Relaxed surfaces of AgTiTaO5 (C2/m)

Miller indices refer to the conventional cell with roughly a = 18.9 Å, b = 3.8 Å, c = 6.5 Å, beta = 88.8°. A slab's termination, or an adsorbate's site, needn't be the most stable one. Unless it was free, the lattice is the bulk crystal's, which may come from another functional.

A (001) slab with CO added as an adsorbate (8 Ag, 1 C, 41 O, 8 Ta and 8 Ti atoms), relaxed in r2SCAN with the first 32 atoms held:
66
Lattice="7.5605 0 0 1.8901 9.7676 0 0 0 27.2678" pbc="T T F"
O 3.78 7.619 6.181
O 7.56 7.619 6.181
Ag 3.78 9.617 6.621
Ag 7.56 9.617 6.621
O 1.89 5.439 6.703
O 5.67 5.439 6.703
Ti 3.78 6.106 6.936
Ti 7.56 6.106 6.936
O 1.89 1.857 7.086
O 5.67 1.857 7.086
O 3.78 3.915 7.251
O 7.56 3.915 7.251
Ta 1.89 3.565 7.608
Ta 5.67 3.565 7.608
O 3.78 6.417 8.737
O 7.56 6.417 8.737
O 1.89 3.655 9.489
O 5.67 3.655 9.489
O 3.78 8.705 10.398
O 7.56 8.705 10.398
Ta 3.78 6.923 10.553
Ta 7.56 6.923 10.553
O 1.89 6.37 10.755
O 5.67 6.37 10.755
Ag 1.89 0.824 11.176
Ag 5.67 0.824 11.176
Ti 1.89 4.274 11.219
Ti 5.67 4.274 11.219
O 3.78 4.784 11.438
O 7.56 4.784 11.438
O 1.89 2.696 12.09
O 5.67 2.696 12.09
O 3.796 7.08 12.676
O 7.545 7.066 12.675
O 1.889 4.985 13.327
O 5.671 4.978 13.324
Ti 3.781 5.495 13.536
Ti 7.559 5.486 13.54
Ag 7.443 8.935 13.577
Ag 3.89 8.96 13.587
O 3.782 3.409 14.016
O 7.558 3.386 14.015
Ta 5.665 2.833 14.202
Ta 1.894 2.857 14.245
O 5.625 1.05 14.348
O 1.93 1.072 14.395
O 3.781 6.115 15.264
O 7.559 6.11 15.269
O 5.672 3.306 16.028
O 1.889 3.386 16.049
Ta 3.78 6.157 17.144
Ta 7.559 6.172 17.148
O 1.888 5.837 17.507
O 5.671 5.803 17.487
O 3.811 7.849 17.709
O 7.529 7.873 17.694
Ti 5.672 3.622 17.819
Ti 1.89 3.641 17.893
Ag 1.961 0.081 18.125
O 3.794 4.294 18.055
O 7.546 4.294 18.059
Ag 5.602 0.118 18.152
O 1.909 2.069 18.529
O 5.652 2.117 18.602
C 1.892 4.182 20.263
O 1.894 4.203 21.387

A (001) slab with CO added as an adsorbate (8 Ag, 1 C, 41 O, 8 Ta and 8 Ti atoms), relaxed in r2SCAN with the first 32 atoms held:
66
Lattice="7.5605 0 0 1.8901 9.7676 0 0 0 27.2678" pbc="T T F"
O 3.78 7.619 6.181
O 7.56 7.619 6.181
Ag 3.78 9.617 6.621
Ag 7.56 9.617 6.621
O 1.89 5.439 6.703
O 5.67 5.439 6.703
Ti 3.78 6.106 6.936
Ti 7.56 6.106 6.936
O 1.89 1.857 7.086
O 5.67 1.857 7.086
O 3.78 3.915 7.251
O 7.56 3.915 7.251
Ta 1.89 3.565 7.608
Ta 5.67 3.565 7.608
O 3.78 6.417 8.737
O 7.56 6.417 8.737
O 1.89 3.655 9.489
O 5.67 3.655 9.489
O 3.78 8.705 10.398
O 7.56 8.705 10.398
Ta 3.78 6.923 10.553
Ta 7.56 6.923 10.553
O 1.89 6.37 10.755
O 5.67 6.37 10.755
Ag 1.89 0.824 11.176
Ag 5.67 0.824 11.176
Ti 1.89 4.274 11.219
Ti 5.67 4.274 11.219
O 3.78 4.784 11.438
O 7.56 4.784 11.438
O 1.89 2.696 12.09
O 5.67 2.696 12.09
O 3.778 7.07 12.675
O 7.563 7.07 12.675
O 1.89 4.98 13.331
O 5.67 4.981 13.331
Ti 3.78 5.493 13.548
Ti 7.561 5.494 13.549
Ag 3.765 8.943 13.578
Ag 7.577 8.944 13.578
O 3.781 3.396 14.019
O 7.561 3.401 14.019
Ta 1.889 2.842 14.217
Ta 5.671 2.842 14.217
O 1.881 1.059 14.356
O 5.68 1.059 14.357
O 3.779 6.126 15.271
O 7.563 6.126 15.272
O 1.89 3.325 16.04
O 5.671 3.323 16.04
Ta 3.781 6.207 17.154
Ta 7.561 6.205 17.156
O 5.671 5.85 17.504
O 1.891 5.852 17.508
O 3.782 7.904 17.702
O 7.561 7.903 17.704
Ti 1.893 3.674 17.836
Ti 5.669 3.672 17.835
O 3.781 4.339 18.064
O 7.561 4.339 18.064
Ag 1.703 0.136 18.345
Ag 5.842 0.136 18.33
O 1.889 2.191 18.646
O 5.674 2.187 18.643
C 9.446 9.764 19.963
O 7.546 0.328 21.049

A (001) slab (8 Ag, 40 O, 8 Ta and 8 Ti atoms), relaxed in HSE06+D4 with the first 32 atoms held:
64
Lattice="7.5605 0 0 1.8901 9.7676 0 0 0 27.2678" pbc="T T F"
O 3.78 7.619 6.181
O 7.56 7.619 6.181
Ag 3.78 9.617 6.621
Ag 7.56 9.617 6.621
O 1.89 5.439 6.703
O 5.67 5.439 6.703
Ti 3.78 6.106 6.936
Ti 7.56 6.106 6.936
O 1.89 1.857 7.086
O 5.67 1.857 7.086
O 3.78 3.915 7.251
O 7.56 3.915 7.251
Ta 1.89 3.565 7.608
Ta 5.67 3.565 7.608
O 3.78 6.417 8.737
O 7.56 6.417 8.737
O 1.89 3.655 9.489
O 5.67 3.655 9.489
O 3.78 8.705 10.398
O 7.56 8.705 10.398
Ta 3.78 6.923 10.553
Ta 7.56 6.923 10.553
O 1.89 6.37 10.755
O 5.67 6.37 10.755
Ag 1.89 0.824 11.176
Ag 5.67 0.824 11.176
Ti 1.89 4.274 11.219
Ti 5.67 4.274 11.219
O 3.78 4.784 11.438
O 7.56 4.784 11.438
O 1.89 2.696 12.09
O 5.67 2.696 12.09
O 3.78 7.055 12.668
O 7.56 7.055 12.668
O 1.888 4.979 13.293
O 5.669 4.979 13.293
Ti 3.778 5.478 13.511
Ti 7.559 5.478 13.511
Ag 3.78 8.914 13.64
Ag 7.56 8.914 13.64
O 3.778 3.398 13.99
O 7.559 3.398 13.99
Ta 1.888 2.84 14.19
Ta 5.668 2.84 14.19
O 1.888 1.066 14.359
O 5.669 1.066 14.359
O 3.773 6.1 15.226
O 7.553 6.1 15.226
O 1.885 3.373 15.991
O 5.666 3.373 15.991
Ta 3.77 6.21 17.099
Ta 7.55 6.21 17.099
O 1.88 5.865 17.451
O 5.66 5.865 17.451
O 3.77 7.918 17.596
O 7.55 7.918 17.596
Ti 1.88 3.684 17.779
Ti 5.66 3.684 17.779
O 3.771 4.348 18.006
O 7.551 4.348 18.006
Ag 1.879 0.17 18.065
Ag 5.659 0.17 18.065
O 1.879 2.182 18.517
O 5.659 2.182 18.517

A (001) slab with CO added as an adsorbate (8 Ag, 1 C, 41 O, 8 Ta and 8 Ti atoms), relaxed in HSE06+D4 with the first 32 atoms held:
66
Lattice="7.5605 0 0 1.8901 9.7676 0 0 0 27.2678" pbc="T T F"
O 3.78 7.619 6.181
O 7.56 7.619 6.181
Ag 3.78 9.617 6.621
Ag 7.56 9.617 6.621
O 1.89 5.439 6.703
O 5.67 5.439 6.703
Ti 3.78 6.106 6.936
Ti 7.56 6.106 6.936
O 1.89 1.857 7.086
O 5.67 1.857 7.086
O 3.78 3.915 7.251
O 7.56 3.915 7.251
Ta 1.89 3.565 7.608
Ta 5.67 3.565 7.608
O 3.78 6.417 8.737
O 7.56 6.417 8.737
O 1.89 3.655 9.489
O 5.67 3.655 9.489
O 3.78 8.705 10.398
O 7.56 8.705 10.398
Ta 3.78 6.923 10.553
Ta 7.56 6.923 10.553
O 1.89 6.37 10.755
O 5.67 6.37 10.755
Ag 1.89 0.824 11.176
Ag 5.67 0.824 11.176
Ti 1.89 4.274 11.219
Ti 5.67 4.274 11.219
O 3.78 4.784 11.438
O 7.56 4.784 11.438
O 1.89 2.696 12.09
O 5.67 2.696 12.09
O 3.787 7.06 12.669
O 7.554 7.05 12.667
O 1.889 4.98 13.296
O 5.671 4.974 13.291
Ti 3.781 5.477 13.503
Ti 7.559 5.472 13.508
Ag 3.828 8.924 13.643
Ag 7.513 8.904 13.634
O 3.782 3.402 13.993
O 7.558 3.394 13.993
Ta 5.668 2.831 14.18
Ta 1.892 2.851 14.215
O 5.654 1.057 14.341
O 1.906 1.075 14.38
O 3.786 6.095 15.219
O 7.551 6.098 15.223
O 5.672 3.331 15.992
O 1.888 3.399 16.007
Ta 3.778 6.159 17.09
Ta 7.557 6.175 17.096
O 1.886 5.839 17.441
O 5.669 5.816 17.445
O 3.793 7.855 17.622
O 7.543 7.876 17.622
Ti 5.671 3.643 17.771
Ti 1.888 3.654 17.833
Ag 1.914 0.1 18.034
O 3.789 4.304 17.998
O 7.546 4.31 18.001
Ag 5.643 0.135 18.072
O 1.89 2.099 18.464
O 5.668 2.148 18.539
C 1.863 4.246 20.228
O 1.831 4.312 21.344
